Relaxed crystal structures

NdFeSi (P4/nmm), no spin, relaxed in r2SCAN:
{"group": "P4/nmm", "origin": 2, "cell": {"a": 4.05, "c": 6.987}, "sites": [["Nd", "2c", 0.25, 0.25, 0.3095], ["Fe", "2a", 0.75, 0.25, 0], ["Si", "2c", 0.25, 0.25, 0.8425]]}

TbRuSi (P4/nmm), relaxed in r2SCAN:
{"group": "P4/nmm", "origin": 2, "cell": {"a": 4.208, "c": 6.522}, "sites": [["Tb", "2c", 0.25, 0.25, 0.3178], ["Ru", "2a", 0.75, 0.25, 0], ["Si", "2c", 0.25, 0.25, 0.8133]]}

ErRuSi (P4/nmm), relaxed in r2SCAN:
{"group": "P4/nmm", "origin": 2, "cell": {"a": 4.192, "c": 6.379}, "sites": [["Er", "2c", 0.25, 0.25, 0.3169], ["Ru", "2a", 0.75, 0.25, 0], ["Si", "2c", 0.25, 0.25, 0.8073]]}

ErRuSi (Pnma), relaxed in r2SCAN:
{"group": "Pnma", "cell": {"a": 6.922, "b": 4.289, "c": 7.034}, "sites": [["Er", "4c", -0.0136, 0.25, 0.688], ["Ru", "4c", 0.1534, 0.25, 0.0659], ["Si", "4c", 0.3037, 0.25, 0.3935]]}

ErOsSi (Pnma), relaxed in r2SCAN:
{"group": "Pnma", "cell": {"a": 6.912, "b": 4.266, "c": 7.106}, "sites": [["Er", "4c", -0.0113, 0.25, 0.6851], ["Os", "4c", 0.1559, 0.25, 0.065], ["Si", "4c", 0.3044, 0.25, 0.39]]}

ScOsSi (P-62m), relaxed in PBEsol:
{"group": "P-62m", "cell": {"a": 6.849, "c": 3.332}, "sites": [["Sc", "3g", 0.5977, 0, 0.5], ["Os", "3f", 0.255, 0, 0], ["Si", "1b", 0, 0, 0.5], ["Si", "2c", "1/3", "2/3", 0]]}

LuOsSi (Pnma), relaxed in r2SCAN:
{"group": "Pnma", "cell": {"a": 6.834, "b": 4.202, "c": 7.152}, "sites": [["Lu", "4c", -0.0053, 0.25, 0.6841], ["Os", "4c", 0.1577, 0.25, 0.0627], ["Si", "4c", 0.3016, 0.25, 0.3878]]}

ErOsSi (P-62m), relaxed in r2SCAN:
{"group": "P-62m", "cell": {"a": 7.078, "c": 3.52}, "sites": [["Er", "3g", 0.5986, 0, 0.5], ["Os", "3f", 0.2466, 0, 0], ["Si", "1b", 0, 0, 0.5], ["Si", "2c", "1/3", "2/3", 0]]}

ErOsSi (P4/nmm), relaxed in r2SCAN:
{"group": "P4/nmm", "origin": 2, "cell": {"a": 4.196, "c": 6.442}, "sites": [["Er", "2c", 0.25, 0.25, 0.3181], ["Os", "2a", 0.75, 0.25, 0], ["Si", "2c", 0.25, 0.25, 0.8067]]}
